Relaxed structures: Fm-3m TiC(100) on Pnnm Ti2Se(100)

11 cells of TiC(100) on 2 of Ti2Se(100), with [013] along [001]; the film is strained by +1.4% and −4.7% in the plane and +0.9% along its normal. The learned potential PET-MAD placed the film on the substrate, for up to three pairs of terminations. DFT then relaxed up to 6 Å on each side of the interface, with the rest of the substrate held and the rest of the film rigid, and the same atoms of each slab alone.

The interface (66 C, 24 Se and 114 Ti atoms), relaxed in r2SCAN+rVV10:
204
Lattice="-6.8621 0 0 -3.4311 -14.4875 0 0 0 38.4" pbc="T T F"
Se -5.147 -6.197 7.367
Se -1.716 -6.197 7.367
Se -6.864 -13.242 7.7
Se -3.433 -13.242 7.7
Se -8.581 -9.581 8.031
Se -5.15 -9.581 8.031
Ti -6.863 -4.576 8.322
Ti -3.431 -4.576 8.322
Ti -6.863 -7.704 8.708
Ti -3.432 -7.704 8.708
Ti -6.861 -1.081 9.069
Ti -3.43 -1.081 9.069
Ti -6.865 -11.031 9.304
Ti -3.434 -11.031 9.304
Se -5.146 -3.001 9.339
Se -1.715 -3.001 9.339
Ti -8.578 -13.417 9.459
Ti -5.147 -13.417 9.459
Ti -5.147 -5.747 10.009
Ti -1.716 -5.747 10.009
Ti -8.581 -8.888 10.635
Ti -5.15 -8.888 10.635
Se -8.58 -11.512 11.136
Se -5.149 -11.512 11.136
Ti -6.864 -3.498 11.321
Ti -3.433 -3.498 11.321
Ti -5.147 -1.169 11.282
Ti -1.716 -1.169 11.282
Ti -6.863 -13.44 11.698
Ti -3.432 -13.44 11.698
Ti -6.865 -6.965 11.986
Ti -3.434 -6.965 11.986
Ti -6.864 -10.215 12.533
Ti -3.433 -10.215 12.533
Se -5.148 -5.059 12.481
Se -1.717 -5.059 12.481
Se -6.867 -1.328 13.082
Se -3.447 -1.331 13.105
Se -8.575 -8.473 13.322
Se -5.141 -8.472 13.32
Se -6.863 -12.299 13.938
Se -3.421 -12.302 13.925
Ti -5.161 -3.031 14.028
Ti -1.725 -3.02 13.996
Ti -8.602 -14.205 14.337
Ti -5.171 -14.212 14.314
Ti -8.538 -10.65 15.024
Ti -5.111 -10.694 15.021
Ti -5.146 -6.159 14.954
Ti -1.712 -6.192 14.974
Ti -3.429 -8.356 15.232
Ti -6.837 -8.306 15.204
Se -6.902 -4.355 15.608
Se -3.4 -4.33 15.63
Ti -6.931 -1.546 15.587
Ti -3.461 -1.556 15.657
Ti -6.909 -12.922 16.394
Ti -3.416 -12.933 16.365
Se -3.393 -10.354 16.915
Se -6.758 -10.216 16.874
Ti -5.199 -3.812 17.487
Ti -8.693 -8.416 17.565
Ti -3.514 -6.204 17.649
Ti -5.042 -8.597 17.85
Ti -6.657 -6.207 17.892
Ti -1.606 -3.784 17.858
Se -6.917 -1.846 17.917
Ti -2.099 -0.142 17.945
Se -3.703 -1.969 18.028
Ti -8.907 -14.225 18.09
Ti -5.046 -11.864 18.181
Ti -8.331 -11.448 18.194
C -6.906 -13.04 18.653
C -4.633 -5.152 19.004
C -3.069 -7.742 19.158
C -1.379 -3.783 20.044
C -8.437 -10.448 20.053
C -5.638 -9.041 20.078
C -6.957 -6.409 20.063
Ti -2.014 -5.781 20.106
C -9.95 -14.304 20.222
C -4.418 -11.677 20.226
Ti -3.629 -9.713 20.207
Ti -7.599 -8.405 20.175
Ti -4.918 -7.018 20.164
Ti -6.21 -4.393 20.243
Ti -6.398 -10.984 20.349
Ti -3.347 -3.088 20.317
C -2.486 -1.082 20.298
Ti -5.125 -13.668 20.412
Ti -9.36 -12.366 20.416
C -5.334 -2.462 20.361
Ti -0.484 -1.777 20.375
Ti -4.521 -0.529 20.42
C -3.614 -9.668 22.325
C -7.694 -8.376 22.294
C -4.854 -7.043 22.312
C -2.103 -5.767 22.276
C -9.238 -12.331 22.443
C -6.439 -11.008 22.399
Ti -8.461 -10.345 22.42
Ti -5.631 -9.011 22.382
Ti -6.917 -6.406 22.357
C -6.136 -4.452 22.362
Ti -1.322 -3.795 22.414
C -3.314 -3.141 22.4
C -0.509 -1.811 22.449
Ti -9.992 -14.316 22.502
C -5.18 -13.638 22.461
Ti -4.42 -11.664 22.467
Ti -2.85 -7.715 22.494
Ti -4.101 -5.104 22.526
Ti -5.351 -2.49 22.468
Ti -2.514 -1.133 22.475
C -4.545 -0.471 22.461
Ti -7.21 -12.984 22.593
C -2.845 -7.72 24.547
C -10.018 -14.309 24.61
Ti -5.168 -13.648 24.628
C -7.209 -12.987 24.598
Ti -9.252 -12.319 24.624
C -4.401 -11.656 24.596
Ti -6.423 -10.988 24.605
C -8.46 -10.344 24.571
Ti -3.627 -9.697 24.591
C -5.655 -9.029 24.557
Ti -7.668 -8.377 24.581
Ti -4.898 -7.074 24.598
C -6.908 -6.413 24.557
Ti -2.05 -5.748 24.603
C -4.099 -5.096 24.561
Ti -6.144 -4.445 24.595
C -1.289 -3.788 24.57
Ti -3.31 -3.114 24.608
C -5.341 -2.467 24.602
Ti -0.508 -1.808 24.604
C -2.53 -1.146 24.608
Ti -4.563 -0.495 24.628
Ti -10.021 -14.308 26.76
C -5.184 -13.651 26.77
Ti -7.213 -12.991 26.76
C -9.239 -12.334 26.77
Ti -4.406 -11.674 26.76
C -6.432 -11.017 26.77
Ti -8.461 -10.357 26.76
C -3.624 -9.7 26.77
Ti -5.654 -9.04 26.76
C -7.679 -8.383 26.77
Ti -2.847 -7.723 26.76
C -4.872 -7.066 26.77
Ti -6.901 -6.405 26.76
C -2.065 -5.749 26.77
Ti -4.094 -5.088 26.76
C -6.12 -4.432 26.77
Ti -1.287 -3.771 26.76
C -3.313 -3.115 26.77
Ti -5.342 -2.454 26.76
C -0.505 -1.798 26.77
Ti -2.534 -1.137 26.76
C -4.56 -0.481 26.77
C -10.02 -14.309 28.938
Ti -5.186 -13.649 28.917
C -7.213 -12.992 28.938
Ti -9.241 -12.332 28.917
C -4.406 -11.675 28.938
Ti -6.434 -11.015 28.917
C -8.461 -10.358 28.938
Ti -3.627 -9.698 28.917
C -5.653 -9.041 28.938
Ti -7.682 -8.381 28.917
C -2.846 -7.724 28.938
Ti -4.875 -7.064 28.917
C -6.901 -6.407 28.938
Ti -2.067 -5.747 28.917
C -4.094 -5.09 28.938
Ti -6.122 -4.43 28.917
C -1.287 -3.773 28.938
Ti -3.315 -3.113 28.917
C -5.341 -2.456 28.938
Ti -0.508 -1.796 28.917
C -2.534 -1.139 28.938
Ti -4.563 -0.479 28.917
Ti -10.02 -14.309 31.024
Ti -7.213 -12.992 31.024
Ti -4.406 -11.675 31.024
Ti -8.461 -10.358 31.024
Ti -5.654 -9.041 31.024
Ti -2.846 -7.724 31.024
Ti -6.901 -6.407 31.024
Ti -4.094 -5.09 31.024
Ti -1.287 -3.772 31.024
Ti -5.342 -2.455 31.024
Ti -2.534 -1.139 31.024
C -5.186 -13.65 31.133
C -9.241 -12.333 31.133
C -6.433 -11.016 31.133
C -3.626 -9.699 31.133
C -7.681 -8.382 31.133
C -4.874 -7.065 31.133
C -2.067 -5.748 31.133
C -6.121 -4.431 31.133
C -3.314 -3.114 31.133
C -0.507 -1.797 31.133
C -4.562 -0.48 31.133

The strained slab of Fm-3m TiC(100) alone (66 C and 66 Ti atoms), relaxed in r2SCAN+rVV10:
132
Lattice="-6.8621 0 0 -3.4311 -14.4875 0 0 0 24" pbc="T T F"
C -10.003 -14.352 6.527
C -7.196 -13.035 6.527
C -4.389 -11.718 6.527
C -8.444 -10.401 6.527
C -5.636 -9.084 6.527
C -2.829 -7.767 6.527
C -6.884 -6.449 6.527
C -4.077 -5.133 6.527
C -1.27 -3.815 6.527
C -5.324 -2.498 6.527
C -2.517 -1.181 6.527
Ti -5.168 -13.693 6.637
Ti -9.223 -12.376 6.637
Ti -6.416 -11.059 6.637
Ti -3.609 -9.742 6.637
Ti -7.664 -8.425 6.637
Ti -4.856 -7.108 6.637
Ti -2.049 -5.791 6.637
Ti -6.104 -4.474 6.637
Ti -3.297 -3.157 6.637
Ti -0.49 -1.84 6.637
Ti -4.544 -0.523 6.637
C -5.168 -13.693 8.729
C -9.223 -12.376 8.729
C -6.416 -11.059 8.729
C -3.609 -9.742 8.729
C -7.664 -8.425 8.729
C -4.856 -7.108 8.729
C -2.049 -5.791 8.729
C -6.104 -4.474 8.729
C -3.297 -3.157 8.729
C -0.49 -1.84 8.729
C -4.544 -0.523 8.729
Ti -10.003 -14.351 8.764
Ti -7.196 -13.034 8.764
Ti -4.389 -11.717 8.764
Ti -8.444 -10.4 8.764
Ti -5.636 -9.083 8.764
Ti -2.829 -7.766 8.764
Ti -6.884 -6.449 8.764
Ti -4.077 -5.132 8.764
Ti -1.27 -3.815 8.764
Ti -5.324 -2.498 8.764
Ti -2.517 -1.181 8.764
C -10.003 -14.352 10.904
Ti -5.168 -13.693 10.921
C -7.196 -13.035 10.904
Ti -9.223 -12.376 10.921
C -4.388 -11.718 10.904
Ti -6.416 -11.059 10.921
C -8.443 -10.401 10.904
Ti -3.609 -9.742 10.921
C -5.636 -9.084 10.904
Ti -7.664 -8.425 10.921
C -2.829 -7.767 10.904
Ti -4.856 -7.108 10.921
C -6.884 -6.45 10.904
Ti -2.049 -5.791 10.921
C -4.077 -5.133 10.904
Ti -6.104 -4.474 10.921
C -1.269 -3.816 10.904
Ti -3.297 -3.157 10.921
C -5.324 -2.499 10.904
Ti -0.49 -1.84 10.921
C -2.517 -1.181 10.904
Ti -4.544 -0.523 10.921
Ti -10.004 -14.351 13.084
C -5.167 -13.695 13.094
Ti -7.196 -13.034 13.084
C -9.222 -12.378 13.094
Ti -4.389 -11.717 13.084
C -6.415 -11.061 13.094
Ti -8.444 -10.4 13.084
C -3.607 -9.743 13.094
Ti -5.637 -9.083 13.084
C -7.662 -8.427 13.094
Ti -2.829 -7.766 13.084
C -4.855 -7.109 13.094
Ti -6.884 -6.449 13.084
C -2.048 -5.792 13.094
Ti -4.077 -5.132 13.084
C -6.103 -4.475 13.094
Ti -1.27 -3.815 13.084
C -3.296 -3.158 13.094
Ti -5.325 -2.498 13.084
C -0.488 -1.841 13.094
Ti -2.518 -1.181 13.084
C -4.543 -0.524 13.094
Ti -5.169 -13.693 15.241
Ti -9.224 -12.376 15.241
Ti -6.417 -11.059 15.241
Ti -3.61 -9.742 15.241
Ti -7.665 -8.425 15.241
Ti -4.858 -7.107 15.241
Ti -2.05 -5.79 15.241
Ti -6.105 -4.473 15.241
Ti -3.298 -3.156 15.241
Ti -0.491 -1.839 15.241
Ti -4.546 -0.522 15.241
C -10.003 -14.353 15.262
C -7.196 -13.036 15.262
C -4.389 -11.719 15.262
C -8.444 -10.402 15.262
C -5.636 -9.085 15.262
C -2.829 -7.768 15.262
C -6.884 -6.451 15.262
C -4.077 -5.133 15.262
C -1.27 -3.817 15.262
C -5.325 -2.499 15.262
C -2.517 -1.182 15.262
Ti -10.003 -14.352 17.348
Ti -7.196 -13.035 17.348
Ti -4.389 -11.718 17.348
Ti -8.444 -10.401 17.348
Ti -5.636 -9.084 17.348
Ti -2.829 -7.767 17.348
Ti -6.884 -6.45 17.348
Ti -4.077 -5.133 17.348
Ti -1.27 -3.816 17.348
Ti -5.325 -2.499 17.348
Ti -2.517 -1.182 17.348
C -5.169 -13.694 17.456
C -9.223 -12.377 17.456
C -6.416 -11.059 17.456
C -3.609 -9.742 17.456
C -7.664 -8.425 17.456
C -4.857 -7.108 17.456
C -2.05 -5.791 17.456
C -6.104 -4.474 17.456
C -3.297 -3.157 17.456
C -0.49 -1.84 17.456
C -4.545 -0.523 17.456

The interface (66 C, 24 Se and 114 Ti atoms), relaxed in r2SCAN+rVV10:
204
Lattice="-6.8621 0 0 -3.4311 -14.4875 0 0 0 38.4" pbc="T T F"
Se -5.148 -6.169 7.231
Se -1.717 -6.169 7.231
Se -8.581 -9.556 7.892
Se -5.149 -9.556 7.892
Ti -6.863 -4.55 8.204
Ti -3.432 -4.55 8.204
Ti -6.863 -7.669 8.565
Ti -3.432 -7.669 8.565
Ti -6.865 -1.016 9.027
Ti -3.433 -1.016 9.027
Ti -8.579 -13.348 9.204
Ti -5.147 -13.348 9.204
Se -5.147 -2.98 9.225
Se -1.716 -2.98 9.225
Ti -6.864 -10.871 9.273
Ti -3.433 -10.871 9.273
Ti -5.147 -5.729 9.877
Ti -1.716 -5.729 9.877
Ti -8.581 -8.879 10.497
Ti -5.149 -8.879 10.497
Se -8.58 -11.514 11.012
Se -5.149 -11.514 11.012
Ti -6.863 -3.494 11.188
Ti -3.432 -3.494 11.188
Ti -5.147 -1.136 11.151
Ti -1.716 -1.136 11.151
Ti -6.862 -13.426 11.472
Ti -3.431 -13.426 11.472
Ti -6.865 -6.954 11.855
Ti -3.434 -6.954 11.855
Se -5.148 -5.055 12.345
Se -1.717 -5.055 12.345
Ti -6.863 -10.216 12.418
Ti -3.432 -10.216 12.418
Se -6.862 -1.244 13.012
Se -3.431 -1.244 13.012
Se -8.578 -8.488 13.129
Se -5.147 -8.488 13.129
Se -6.855 -12.288 13.709
Se -3.43 -12.292 13.722
Ti -5.145 -3.02 13.87
Ti -1.719 -3.022 13.899
Ti -8.574 -14.169 14.158
Ti -5.14 -14.164 14.157
Ti -8.578 -10.682 14.94
Ti -5.154 -6.198 14.872
Ti -1.747 -6.168 14.873
Ti -5.123 -10.67 14.953
Ti -6.874 -8.336 15.115
Ti -3.435 -8.328 15.093
Se -6.847 -4.359 15.522
Ti -6.803 -1.653 15.497
Ti -3.47 -1.626 15.528
Se -3.479 -4.35 15.551
Ti -6.832 -12.796 16.07
Ti -3.35 -12.798 16.106
Se -6.869 -10.274 16.833
Se -3.395 -10.18 16.868
Ti -1.648 -0.3 17.154
Ti -5.075 -0.31 17.253
Ti -1.734 -3.777 17.418
Ti -5.379 -8.416 17.668
Ti -7.079 -6.166 17.695
Ti -5.073 -3.789 17.742
Ti -8.564 -8.522 17.91
Ti -3.359 -6.127 17.976
Se -6.874 -2.035 18
Se -3.352 -1.97 18.074
Ti -8.537 -11.604 18.266
Ti -4.965 -11.417 18.323
Se -6.649 -13.342 18.403
Se -3.38 -13.47 18.454
C -1.39 -5.052 19.02
C -6.741 -7.648 19.183
C -5.29 -10.202 20.112
C -2.451 -8.849 20.202
C -3.737 -6.243 20.153
Ti -5.655 -5.582 20.194
C -5.014 -3.633 20.188
Ti -4.408 -8.236 20.306
Ti -1.69 -6.876 20.257
Ti -2.986 -4.209 20.324
C -8.179 -11.503 20.385
Ti -7.322 -9.559 20.35
Ti -7.009 -2.85 20.464
C -2.158 -2.283 20.523
C -6.917 -14.184 20.647
C -4.176 -12.74 20.551
Ti -3.278 -10.833 20.577
Ti -4.221 -1.612 20.601
C -6.251 -0.983 20.582
Ti -8.926 -13.519 20.665
Ti -6.175 -12.198 20.671
Ti -1.444 -0.297 20.666
C -4.525 -8.195 22.446
C -5.793 -5.594 22.405
C -7.316 -9.488 22.502
C -1.685 -6.871 22.457
Ti -3.733 -6.227 22.495
C -2.961 -4.286 22.506
C -3.286 -10.804 22.61
Ti -5.32 -10.147 22.636
Ti -2.469 -8.826 22.557
Ti -5.015 -3.635 22.579
C -7.02 -2.979 22.587
Ti -6.892 -14.148 22.748
C -8.923 -13.464 22.697
Ti -4.08 -12.798 22.709
C -6.121 -12.134 22.687
Ti -8.13 -11.475 22.67
Ti -6.547 -7.532 22.654
Ti -7.793 -4.93 22.679
Ti -2.198 -2.327 22.651
C -4.23 -1.659 22.658
Ti -6.256 -0.981 22.709
C -1.423 -0.309 22.683
C -2.5 -8.845 24.739
C -6.55 -7.54 24.723
C -3.751 -6.236 24.729
C -7.804 -4.927 24.735
C -6.877 -14.133 24.824
Ti -8.908 -13.467 24.825
C -4.072 -12.802 24.812
Ti -6.094 -12.14 24.817
C -8.126 -11.474 24.793
Ti -3.28 -10.816 24.796
C -5.31 -10.158 24.758
Ti -7.343 -9.512 24.786
Ti -4.512 -8.191 24.768
Ti -1.737 -6.894 24.776
Ti -5.753 -5.574 24.786
Ti -2.989 -4.276 24.772
C -4.997 -3.623 24.755
Ti -7.025 -2.95 24.796
C -2.195 -2.3 24.795
Ti -4.223 -1.645 24.806
C -6.254 -0.98 24.813
Ti -1.418 -0.315 24.825
Ti -6.872 -14.131 26.952
C -8.898 -13.475 26.962
Ti -4.065 -12.814 26.952
C -6.091 -12.158 26.962
Ti -8.12 -11.497 26.952
C -3.284 -10.841 26.962
Ti -5.313 -10.18 26.952
C -7.339 -9.524 26.962
Ti -2.506 -8.863 26.952
C -4.531 -8.207 26.962
Ti -6.561 -7.546 26.952
C -1.724 -6.89 26.962
Ti -3.753 -6.229 26.952
C -5.779 -5.573 26.962
Ti -7.808 -4.912 26.952
C -2.972 -4.256 26.962
Ti -5.001 -3.595 26.952
C -7.027 -2.938 26.962
Ti -2.194 -2.278 26.952
C -4.219 -1.621 26.962
Ti -6.249 -0.961 26.952
C -1.412 -0.304 26.962
C -6.872 -14.133 29.13
Ti -8.9 -13.473 29.109
C -4.065 -12.816 29.13
Ti -6.093 -12.156 29.109
C -8.12 -11.499 29.13
Ti -3.286 -10.839 29.109
C -5.313 -10.182 29.13
Ti -7.341 -9.522 29.109
C -2.505 -8.865 29.13
Ti -4.534 -8.205 29.109
C -6.56 -7.548 29.13
Ti -1.726 -6.888 29.109
C -3.753 -6.231 29.13
Ti -5.781 -5.571 29.109
C -7.808 -4.914 29.13
Ti -2.974 -4.254 29.109
C -5.001 -3.597 29.13
Ti -7.029 -2.936 29.109
C -2.193 -2.28 29.13
Ti -4.222 -1.619 29.109
C -6.248 -0.963 29.13
Ti -1.415 -0.302 29.109
Ti -6.872 -14.132 31.216
Ti -4.065 -12.815 31.216
Ti -8.12 -11.498 31.216
Ti -5.313 -10.181 31.216
Ti -2.505 -8.864 31.216
Ti -6.56 -7.547 31.216
Ti -3.753 -6.23 31.216
Ti -7.808 -4.913 31.216
Ti -5.001 -3.596 31.216
Ti -2.193 -2.279 31.216
Ti -6.248 -0.962 31.216
C -8.9 -13.474 31.325
C -6.092 -12.157 31.325
C -3.285 -10.84 31.325
C -7.34 -9.523 31.325
C -4.533 -8.206 31.325
C -1.726 -6.888 31.325
C -5.78 -5.572 31.325
C -2.973 -4.255 31.325
C -7.028 -2.937 31.325
C -4.221 -1.62 31.325
C -1.414 -0.303 31.325
